Relaxed structures from a DFT study of the gas-phase ligand exchange Rh(C2H4)2Cp + AlCl3 → Rh(C2H4)2Cl + AlCpCl2

They can include metastable forms and fragments. Learned potentials proposed many of the starting structures.

A free molecule (9 C, 13 H and 1 Rh atoms, singlet), relaxed in ωB97X-D3(BJ):
23
pbc="F F F"
Rh -0.042 0.064 -0.014
C -1.015 0.595 -1.806
H -2.057 0.899 -1.669
H -0.873 -0.195 -2.551
C 0.03 1.51 -1.543
H 0.977 1.43 -2.086
H -0.202 2.522 -1.199
C -0.73 1.561 1.288
H -0.767 2.557 0.837
H -0.174 1.519 2.23
C -1.77 0.635 1.039
H -2.612 0.913 0.399
H -2.011 -0.127 1.789
C 0.685 -2.008 -0.618
H 0.302 -2.555 -1.479
C 0.194 -2.082 0.703
H -0.637 -2.694 1.05
C 0.965 -1.167 1.504
H 0.836 -1.002 2.574
C 1.991 -0.595 0.688
H 2.767 0.096 1.012
C 1.775 -1.067 -0.636
H 2.368 -0.807 -1.513

A free molecule (4 C, 1 Cl, 8 H and 1 Rh atoms, singlet), relaxed in ωB97X-D3(BJ):
14
pbc="F F F"
Rh 0.157 0.733 0.737
C -1.708 0.349 -0.17
H -2.448 0.869 0.453
H -1.913 -0.714 -0.331
C -0.901 1.068 -1.057
H -1.001 2.159 -1.137
H -0.456 0.586 -1.932
C 0.626 -1.274 0.653
H -0.194 -1.893 0.276
H 1.024 -1.569 1.63
C 1.442 -0.548 -0.245
H 2.465 -0.286 0.042
H 1.258 -0.601 -1.323
Cl 1.648 1.121 2.403

The reactants' complex (1 Al, 9 C, 3 Cl, 13 H and 1 Rh atoms, singlet), relaxed in ωB97X-D3(BJ):
27
pbc="F F F"
Rh 0.079 0.126 0.229
C 0.023 1.641 -1.324
H -0.881 1.643 -1.938
H 0.955 1.584 -1.89
C -0.007 2.235 -0.052
H 0.899 2.676 0.373
H -0.942 2.659 0.321
C -1.619 0.36 1.52
H -1.704 1.39 1.872
H -1.554 -0.394 2.309
C -2.091 -0.014 0.254
H -2.535 0.739 -0.4
H -2.45 -1.034 0.09
C 1.419 -1.627 -0.121
H 1.356 -2.333 -0.944
C 0.77 -1.739 1.142
H 0.089 -2.54 1.428
C 1.233 -0.663 1.987
H 0.946 -0.495 3.024
C 2.1 0.146 1.223
H 2.593 1.058 1.559
C 2.178 -0.416 -0.099
H 2.763 -0.029 -0.932
Al -0.767 -0.957 -1.945
Cl -2.447 -0.1 -2.961
Cl 0.888 -0.944 -3.313
Cl -1.295 -2.972 -1.408

An intermediate (1 Al, 9 C, 3 Cl, 13 H and 1 Rh atoms, singlet), relaxed in ωB97X-D3(BJ):
27
pbc="F F F"
Rh -0.218 0.794 -0.008
C 0.113 2.026 -1.697
H -0.328 3.016 -1.563
H 1.183 2.039 -1.925
C -0.691 0.946 -2.068
H -0.253 0.093 -2.595
H -1.766 1.069 -2.222
C -1.166 2.504 0.852
H -0.871 2.533 1.905
H -0.965 3.422 0.296
C -2.137 1.601 0.417
H -2.704 1.796 -0.498
H -2.603 0.894 1.109
C 2.522 -0.884 0.386
H 3.382 -0.282 0.685
C 1.624 -0.562 -0.704
H 1.86 0.147 -1.498
C 0.635 -1.553 -0.757
H -0.121 -1.702 -1.527
C 0.866 -2.484 0.331
H 0.6 -3.544 0.215
C 2.101 -2.048 0.977
H 2.556 -2.54 1.839
Al -0.581 -2.023 1.671
Cl -0.103 0.035 2.282
Cl -0.448 -3.271 3.368
Cl -2.486 -2.024 0.729
